Relaxed structures from a DFT study of Ge on Si's site at the Frank partial of interstitial type in Si (Fd-3m)

They can include metastable forms and reference structures, such as a clean host or a free molecule. Learned potentials proposed many of the starting structures, and made any amorphous part.

The defect in the dipole's cell (GeSi623, charge +2), relaxed in r2SCAN:
624
Lattice="20.0514 -20.3168 -0.0005 20.2121 20.3168 -0.0013 0 0 15.3992" pbc="T T T"
Si 25.359 -12.385 0.025
Si 18.646 -9.755 0.019
Si 14.116 -9.163 0.004
Si 20.894 -9.006 0.041
Si 14.134 -6.772 0.043
Si 25.558 6.786 0.04
Si 18.797 9.018 0.038
Si 25.577 9.179 0.001
Si 21.045 9.768 0.016
Si 14.334 12.4 0.021
Si 25.371 -10.039 0.061
Si 27.658 -9.512 0.103
Si 27.652 -7.127 0.119
Si 20.918 -6.655 0.08
Si 29.92 -6.549 0.131
Si 23.197 -5.968 0.101
Si 16.367 -5.897 0.068
Si 23.238 -3.593 0.14
Si 16.38 -3.517 0.118
Si 11.799 -2.815 0.12
Si 18.657 -2.737 0.129
Si 21.032 2.751 0.127
Ge 27.897 2.819 0.115
Si 23.31 3.532 0.116
Si 16.45 3.604 0.14
Si 23.324 5.912 0.065
Si 16.493 5.98 0.1
Si 9.773 6.564 0.133
Si 18.772 6.668 0.079
Si 12.041 7.143 0.12
Si 12.034 9.528 0.103
Si 14.322 10.054 0.059
Si 29.935 -4.149 0.176
Si 25.523 -2.888 0.167
Si 18.707 -0.365 0.192
Si 20.982 0.379 0.191
Si 14.163 2.896 0.168
Si 9.758 4.164 0.179
Si 25.509 -0.469 0.279
Si 14.175 0.475 0.279
Si 11.915 -0.296 0.424
Si 27.773 0.264 0.427
Si 8.303 -1.343 1.47
Si 31.387 1.358 1.466
Si 6.016 -1.136 1.595
Si 33.736 -1.113 1.645
Si 33.674 1.152 1.595
Si 19.752 -19.144 1.75
Si 35.845 -1.948 1.732
Si 5.961 1.129 1.664
Si 3.852 1.963 1.738
Si 37.817 1.982 1.728
Si 22.09 18.349 1.729
Si 19.941 19.16 1.744
Si 17.562 -15.993 1.834
Si 6.384 -4.771 1.838
Si 8.502 -3.641 1.839
Si 31.196 3.656 1.839
Si 33.313 4.785 1.838
Si 22.131 16.007 1.832
Si 24.118 -16.052 1.872
Si 19.757 -15.199 1.854
Si 13.081 -13.204 1.868
Si 26.44 -13.243 1.949
Si 19.752 -12.867 1.898
Si 15.263 -12.23 1.887
Si 21.987 -12.138 1.922
Si 15.272 -9.872 1.926
Si 10.806 -9.577 1.89
Si 17.499 -9.015 1.947
Si 10.856 -7.196 1.888
Si 33.329 -4.73 1.896
Si 35.628 -4.249 1.866
Si 6.364 4.746 1.903
Si 28.835 7.211 1.885
Si 22.192 9.029 1.945
Si 28.884 9.592 1.89
Si 24.419 9.886 1.923
Si 17.705 12.152 1.918
Si 24.429 12.244 1.885
Si 19.941 12.881 1.895
Si 26.611 13.219 1.864
Si 13.253 13.259 1.945
Si 19.936 15.212 1.851
Si 28.737 -10.432 2.032
Si 22.007 -9.803 1.963
Si 24.283 -9.177 1.988
Si 30.997 -7.486 2.041
Si 24.303 -6.813 2.023
Si 17.516 -6.654 1.989
Si 26.585 -6.196 2.048
Si 12.976 -6.033 1.971
Si 19.778 -5.879 2.008
Si 12.967 -3.596 2.036
Si 19.809 -3.515 2.05
Si 19.879 3.529 2.048
Si 19.912 5.892 2.007
Si 26.712 6.051 1.972
Si 13.106 6.209 2.048
Si 22.174 6.667 1.986
Si 15.387 6.827 2.022
Si 8.696 7.502 2.043
Si 15.408 9.19 1.986
Si 17.685 9.816 1.96
Si 10.956 10.448 2.031
Si 26.619 -3.79 2.083
Si 28.9 -3.151 2.139
Si 22.097 -2.785 2.068
Si 15.226 -2.736 2.05
Si 22.121 -0.408 2.124
Si 17.568 0.422 2.124
Si 17.592 2.798 2.068
Si 24.457 2.751 2.053
Si 10.791 3.157 2.138
Si 26.707 3.619 2.059
Si 13.071 3.802 2.084
Si 15.302 -0.34 2.176
Si 24.386 0.354 2.177
Si 28.813 -0.718 2.428
Si 10.88 0.719 2.423
Si 8.83 -0.074 3.334
Si 30.863 0.086 3.328
Si 5.038 -1.927 3.542
Si 34.655 1.94 3.54
Si 32.536 -1.581 3.565
Si 2.883 -1.156 3.644
Si 36.809 1.173 3.643
Si 7.162 1.596 3.582
Si 20.765 -18.338 3.678
Si 36.844 -1.143 3.655
Si 2.851 1.159 3.664
Si 18.931 18.351 3.674
Si 20.832 -15.995 3.775
Si 23.05 -15.255 3.8
Si 16.469 -15.227 3.766
Si 16.43 -12.905 3.809
Si 23.077 -12.94 3.844
Si 18.642 -12.096 3.827
Si 11.954 -10.232 3.817
Si 9.707 -6.544 3.803
Si 5.182 -4.218 3.754
Si 9.729 -4.152 3.787
Si 32.251 -3.869 3.818
Si 7.442 3.885 3.824
Si 29.962 4.168 3.782
Si 34.513 4.231 3.754
Si 29.985 6.559 3.8
Si 32.12 7.719 3.794
Si 27.737 10.248 3.815
Si 21.05 12.109 3.824
Si 27.784 12.614 3.794
Si 23.263 12.918 3.805
Si 16.616 12.954 3.84
Si 23.225 15.24 3.764
Si 16.643 15.269 3.794
Si 18.862 16.008 3.771
Si 25.359 -12.385 3.875
Si 25.371 -10.04 3.911
Si 18.646 -9.755 3.869
Si 14.114 -9.165 3.854
Si 20.895 -9.005 3.891
Si 14.133 -6.773 3.893
Si 20.919 -6.654 3.93
Si 16.366 -5.898 3.918
Si 23.323 5.912 3.916
Si 18.772 6.668 3.928
Si 25.556 6.791 3.892
Si 18.797 9.018 3.888
Si 25.576 9.182 3.853
Si 21.045 9.768 3.866
Si 14.322 10.054 3.909
Si 14.334 12.4 3.871
Si 27.658 -9.512 3.953
Si 27.652 -7.128 3.969
Si 29.92 -6.551 3.982
Si 23.198 -5.966 3.951
Si 29.935 -4.151 4.029
Si 23.24 -3.59 3.99
Si 16.38 -3.518 3.968
Si 25.527 -2.882 4.017
Si 11.799 -2.815 3.97
Si 18.657 -2.737 3.979
Si 18.707 -0.365 4.042
Si 20.981 0.379 4.042
Si 21.029 2.751 3.979
Si 27.891 2.83 3.973
Si 14.163 2.896 4.018
Si 23.304 3.532 3.969
Si 16.45 3.604 3.99
Si 9.758 4.164 4.029
Si 16.493 5.98 3.95
Si 9.773 6.564 3.983
Si 12.041 7.143 3.97
Si 12.034 9.528 3.953
Si 25.515 -0.46 4.128
Si 14.175 0.475 4.128
Si 11.915 -0.296 4.274
Si 27.775 0.309 4.272
Si 8.303 -1.343 5.32
Si 31.389 1.356 5.316
Si 6.016 -1.136 5.445
Si 33.675 1.151 5.444
Si 33.736 -1.113 5.494
Si 5.961 1.129 5.513
Si 19.752 -19.144 5.6
Si 35.845 -1.947 5.582
Si 3.852 1.963 5.588
Si 37.817 1.982 5.578
Si 22.09 18.349 5.579
Si 19.941 19.16 5.594
Si 24.118 -16.052 5.722
Si 17.563 -15.993 5.685
Si 19.758 -15.199 5.705
Si 13.08 -13.205 5.717
Si 19.753 -12.867 5.748
Si 15.263 -12.23 5.737
Si 10.806 -9.577 5.74
Si 10.856 -7.196 5.738
Si 6.383 -4.771 5.688
Si 33.329 -4.73 5.746
Si 35.628 -4.25 5.716
Si 8.502 -3.64 5.688
Si 31.187 3.653 5.684
Si 33.306 4.784 5.685
Si 28.835 7.211 5.734
Si 28.884 9.591 5.74
Si 24.428 12.245 5.735
Si 19.941 12.881 5.744
Si 26.611 13.219 5.714
Si 19.936 15.212 5.701
Si 22.131 16.007 5.682
Si 26.441 -13.243 5.799
Si 21.988 -12.138 5.772
Si 15.272 -9.873 5.776
Si 22.007 -9.802 5.813
Si 24.284 -9.176 5.838
Si 17.499 -9.016 5.797
Si 17.516 -6.654 5.839
Si 12.976 -6.033 5.821
Si 6.365 4.746 5.753
Si 26.714 6.048 5.818
Si 22.174 6.668 5.836
Si 22.192 9.029 5.795
Si 15.408 9.19 5.836
Si 17.685 9.816 5.81
Si 24.418 9.888 5.774
Si 17.705 12.152 5.768
Si 13.253 13.259 5.795
Si 28.737 -10.432 5.882
Si 30.998 -7.486 5.891
Si 24.304 -6.812 5.873
Si 26.585 -6.194 5.897
Si 19.778 -5.879 5.858
Si 26.62 -3.787 5.932
Si 12.966 -3.596 5.886
Si 19.81 -3.515 5.9
Si 22.097 -2.785 5.918
Si 15.226 -2.736 5.9
Si 17.591 2.798 5.918
Si 24.463 2.75 5.898
Si 19.877 3.529 5.899
Si 26.723 3.61 5.885
Si 13.07 3.802 5.934
Si 19.912 5.892 5.857
Si 13.106 6.209 5.898
Si 15.387 6.827 5.872
Si 8.696 7.502 5.893
Si 10.956 10.448 5.881
Si 28.9 -3.142 5.985
Si 22.121 -0.408 5.974
Si 15.302 -0.34 6.026
Si 17.568 0.422 5.974
Si 24.387 0.354 6.025
Si 10.791 3.157 5.988
Si 28.811 -0.703 6.272
Si 10.88 0.719 6.272
Si 8.83 -0.074 7.183
Si 30.863 0.087 7.179
Si 5.038 -1.926 7.392
Si 32.535 -1.58 7.415
Si 7.161 1.596 7.432
Si 34.655 1.94 7.39
Si 20.765 -18.338 7.528
Si 2.883 -1.157 7.494
Si 36.844 -1.143 7.505
Si 2.851 1.159 7.514
Si 36.809 1.173 7.493
Si 18.931 18.351 7.524
Si 20.833 -15.995 7.625
Si 16.466 -15.228 7.614
Si 5.182 -4.217 7.603
Si 9.729 -4.152 7.637
Si 29.963 4.167 7.632
Si 34.509 4.231 7.601
Si 29.985 6.559 7.649
Si 32.119 7.719 7.644
Si 27.784 12.613 7.644
Si 23.225 15.242 7.613
Si 16.643 15.269 7.644
Si 18.862 16.008 7.621
Si 23.051 -15.255 7.65
Si 16.429 -12.905 7.658
Si 23.077 -12.94 7.694
Si 25.359 -12.384 7.724
Si 18.642 -12.096 7.676
Si 11.954 -10.232 7.667
Si 18.646 -9.755 7.719
Si 14.114 -9.165 7.703
Si 20.895 -9.005 7.74
Si 14.133 -6.773 7.742
Si 9.707 -6.544 7.652
Si 32.251 -3.869 7.667
Si 7.442 3.885 7.674
Si 25.558 6.788 7.739
Si 18.796 9.019 7.738
Si 25.577 9.18 7.701
Si 21.045 9.768 7.716
Si 27.737 10.247 7.664
Si 21.05 12.109 7.674
Si 14.334 12.4 7.721
Si 23.262 12.92 7.655
Si 16.616 12.954 7.69
Si 25.371 -10.039 7.761
Si 27.659 -9.512 7.803
Si 27.652 -7.127 7.819
Si 20.919 -6.654 7.78
Si 29.92 -6.548 7.83
Si 23.198 -5.966 7.801
Si 16.366 -5.898 7.767
Si 23.241 -3.59 7.84
Si 16.38 -3.518 7.818
Si 11.799 -2.815 7.82
Si 18.657 -2.737 7.829
Si 21.031 2.751 7.827
Si 27.891 2.83 7.816
Si 23.309 3.531 7.816
Si 16.448 3.604 7.84
Si 23.324 5.912 7.765
Si 16.492 5.98 7.8
Si 9.773 6.564 7.833
Si 18.771 6.668 7.778
Si 12.041 7.143 7.82
Si 12.034 9.527 7.803
Si 14.322 10.054 7.759
Si 29.934 -4.147 7.876
Si 25.527 -2.881 7.867
Si 18.707 -0.365 7.891
Si 20.982 0.379 7.891
Si 14.162 2.896 7.868
Si 9.758 4.164 7.879
Si 25.516 -0.459 7.977
Si 14.175 0.474 7.978
Si 11.915 -0.296 8.124
Si 27.775 0.311 8.122
Si 8.303 -1.343 9.17
Si 31.389 1.357 9.166
Si 6.016 -1.136 9.295
Si 33.735 -1.113 9.344
Si 33.675 1.152 9.294
Si 19.752 -19.144 9.45
Si 35.845 -1.947 9.431
Si 5.961 1.129 9.363
Si 3.852 1.963 9.438
Si 37.817 1.982 9.428
Si 22.09 18.349 9.429
Si 19.941 19.16 9.444
Si 17.563 -15.993 9.532
Si 6.384 -4.771 9.538
Si 8.502 -3.64 9.538
Si 31.188 3.654 9.534
Si 33.306 4.784 9.534
Si 22.131 16.007 9.532
Si 24.118 -16.052 9.572
Si 19.758 -15.198 9.553
Si 13.08 -13.205 9.566
Si 26.441 -13.243 9.649
Si 19.753 -12.867 9.598
Si 15.263 -12.23 9.586
Si 21.988 -12.138 9.621
Si 15.272 -9.873 9.625
Si 10.806 -9.577 9.59
Si 17.499 -9.015 9.647
Si 10.856 -7.196 9.588
Si 33.329 -4.729 9.596
Si 35.628 -4.249 9.566
Si 6.365 4.746 9.603
Si 28.835 7.211 9.583
Si 22.192 9.029 9.644
Si 28.884 9.592 9.589
Si 24.418 9.888 9.621
Si 17.705 12.152 9.618
Si 24.428 12.245 9.584
Si 19.941 12.881 9.595
Si 26.611 13.22 9.563
Si 13.253 13.259 9.645
Si 19.936 15.212 9.551
Si 28.737 -10.432 9.731
Si 22.008 -9.802 9.662
Si 24.284 -9.176 9.688
Si 30.997 -7.486 9.74
Si 24.304 -6.812 9.722
Si 17.517 -6.654 9.689
Si 26.586 -6.194 9.747
Si 12.977 -6.033 9.67
Si 19.778 -5.879 9.708
Si 12.967 -3.596 9.735
Si 19.81 -3.515 9.749
Si 15.226 -2.736 9.75
Si 24.463 2.75 9.747
Si 19.877 3.529 9.747
Si 26.723 3.611 9.727
Si 19.912 5.892 9.706
Si 26.714 6.048 9.668
Si 13.106 6.209 9.748
Si 22.174 6.668 9.685
Si 15.387 6.827 9.722
Si 8.696 7.502 9.743
Si 15.408 9.19 9.686
Si 17.685 9.816 9.66
Si 10.956 10.448 9.731
Si 26.62 -3.787 9.782
Si 28.9 -3.141 9.835
Si 22.097 -2.785 9.768
Si 22.121 -0.408 9.823
Si 17.568 0.422 9.823
Si 17.591 2.798 9.767
Si 10.791 3.157 9.838
Si 13.07 3.802 9.784
Si 15.302 -0.34 9.876
Si 24.387 0.355 9.875
Si 28.811 -0.702 10.122
Si 10.88 0.719 10.122
Si 8.83 -0.074 11.033
Si 30.863 0.089 11.03
Si 5.038 -1.927 11.242
Si 34.655 1.94 11.24
Si 32.534 -1.58 11.265
Si 2.883 -1.156 11.344
Si 36.809 1.173 11.343
Si 7.162 1.596 11.282
Si 20.765 -18.338 11.377
Si 36.844 -1.143 11.355
Si 2.851 1.159 11.364
Si 34.514 4.232 11.448
Si 18.931 18.351 11.374
Si 20.832 -15.995 11.474
Si 23.05 -15.255 11.5
Si 16.47 -15.227 11.463
Si 16.43 -12.904 11.508
Si 23.077 -12.94 11.543
Si 18.642 -12.095 11.526
Si 11.954 -10.232 11.516
Si 9.707 -6.544 11.502
Si 5.182 -4.218 11.453
Si 9.729 -4.151 11.487
Si 32.251 -3.869 11.517
Si 7.442 3.885 11.524
Si 29.963 4.168 11.481
Si 29.985 6.56 11.499
Si 32.12 7.72 11.493
Si 25.576 9.183 11.549
Si 27.737 10.248 11.514
Si 21.051 12.109 11.523
Si 27.784 12.614 11.493
Si 23.263 12.918 11.505
Si 16.616 12.954 11.54
Si 23.225 15.24 11.463
Si 16.643 15.269 11.494
Si 18.862 16.008 11.471
Si 25.359 -12.385 11.574
Si 25.371 -10.039 11.611
Si 18.647 -9.755 11.569
Si 14.114 -9.165 11.553
Si 20.895 -9.005 11.59
Si 14.133 -6.773 11.592
Si 20.919 -6.654 11.629
Si 16.366 -5.898 11.617
Si 23.323 5.912 11.614
Si 16.493 5.98 11.65
Si 18.772 6.668 11.628
Si 25.556 6.792 11.586
Si 18.797 9.018 11.588
Si 21.045 9.768 11.566
Si 14.322 10.055 11.609
Si 14.334 12.4 11.571
Si 27.658 -9.512 11.653
Si 27.652 -7.127 11.668
Si 29.92 -6.55 11.679
Si 23.198 -5.966 11.65
Si 29.935 -4.15 11.724
Si 23.241 -3.59 11.69
Si 16.38 -3.518 11.668
Si 25.527 -2.881 11.716
Si 11.799 -2.815 11.67
Si 18.657 -2.737 11.678
Si 18.707 -0.365 11.741
Si 20.982 0.379 11.74
Si 21.029 2.751 11.675
Si 27.891 2.83 11.658
Si 14.163 2.896 11.718
Si 23.304 3.532 11.662
Si 16.45 3.604 11.69
Si 9.758 4.164 11.729
Si 9.773 6.564 11.683
Si 12.041 7.143 11.669
Si 12.034 9.528 11.652
Si 25.515 -0.46 11.827
Si 14.175 0.475 11.828
Si 11.915 -0.296 11.974
Si 27.774 0.31 11.973
Si 8.303 -1.343 13.02
Si 31.389 1.359 13.017
Si 6.016 -1.136 13.145
Si 33.675 1.152 13.144
Si 33.735 -1.113 13.194
Si 5.961 1.129 13.213
Si 19.752 -19.144 13.299
Si 35.845 -1.947 13.281
Si 3.852 1.963 13.288
Si 37.817 1.982 13.277
Si 22.09 18.349 13.279
Si 19.941 19.16 13.294
Si 24.118 -16.052 13.422
Si 17.562 -15.993 13.383
Si 19.757 -15.199 13.404
Si 13.082 -13.203 13.416
Si 19.752 -12.867 13.448
Si 15.264 -12.229 13.436
Si 10.806 -9.576 13.439
Si 10.856 -7.196 13.437
Si 6.384 -4.771 13.388
Si 33.328 -4.729 13.446
Si 35.628 -4.249 13.416
Si 8.502 -3.641 13.388
Si 31.198 3.658 13.378
Si 33.314 4.787 13.381
Si 28.835 7.212 13.432
Si 28.883 9.592 13.438
Si 24.429 12.244 13.435
Si 19.941 12.881 13.444
Si 26.611 13.219 13.414
Si 19.936 15.212 13.4
Si 22.132 16.007 13.382
Si 26.44 -13.243 13.499
Si 21.987 -12.138 13.471
Si 15.272 -9.872 13.475
Si 22.007 -9.803 13.512
Si 24.283 -9.176 13.537
Si 17.5 -9.015 13.497
Si 17.517 -6.654 13.538
Si 12.977 -6.033 13.52
Si 6.364 4.746 13.452
Si 26.712 6.053 13.514
Si 22.174 6.667 13.536
Si 22.192 9.029 13.494
Si 15.408 9.19 13.536
Si 17.685 9.816 13.51
Si 24.42 9.886 13.472
Si 17.705 12.152 13.467
Si 13.253 13.259 13.495
Si 28.737 -10.432 13.581
Si 30.997 -7.486 13.59
Si 24.304 -6.813 13.572
Si 26.585 -6.195 13.596
Si 19.778 -5.879 13.557
Si 26.62 -3.788 13.631
Si 12.967 -3.596 13.585
Si 19.81 -3.515 13.599
Si 22.097 -2.785 13.617
Si 15.226 -2.736 13.6
Si 17.592 2.799 13.617
Si 24.457 2.751 13.593
Si 19.879 3.529 13.598
Si 26.707 3.621 13.551
Si 13.071 3.802 13.633
Si 19.912 5.892 13.556
Si 13.106 6.209 13.598
Si 15.388 6.827 13.572
Si 8.696 7.502 13.593
Si 10.956 10.448 13.581
Si 28.902 -3.148 13.682
Si 22.121 -0.408 13.673
Si 15.302 -0.34 13.726
Si 17.568 0.422 13.673
Si 24.387 0.354 13.724
Si 10.791 3.157 13.688
Si 28.813 -0.714 13.967
Si 10.88 0.719 13.972
Si 8.83 -0.074 14.883
Si 30.861 0.089 14.879
Si 5.038 -1.926 15.092
Si 32.534 -1.579 15.115
Si 7.162 1.596 15.131
Si 34.655 1.94 15.09
Si 20.765 -18.338 15.227
Si 2.883 -1.156 15.194
Si 36.843 -1.143 15.205
Si 2.851 1.159 15.214
Si 36.809 1.173 15.193
Si 18.93 18.351 15.224
Si 20.832 -15.995 15.324
Si 23.05 -15.255 15.35
Si 16.467 -15.228 15.314
Si 5.182 -4.217 15.303
Si 9.729 -4.152 15.337
Si 29.998 4.187 15.329
Si 34.51 4.231 15.301
Si 29.991 6.57 15.348
Si 32.124 7.725 15.343
Si 27.784 12.613 15.344
Si 23.225 15.241 15.313
Si 16.643 15.269 15.344
Si 18.862 16.008 15.32
Si 16.429 -12.905 15.358
Si 23.077 -12.94 15.393
Si 18.642 -12.096 15.376
Si 11.956 -10.228 15.366
Si 9.707 -6.544 15.352
Si 32.251 -3.868 15.367
Si 7.442 3.885 15.374
Si 27.737 10.247 15.364
Si 21.051 12.109 15.373
Si 23.263 12.919 15.355
Si 16.616 12.954 15.389
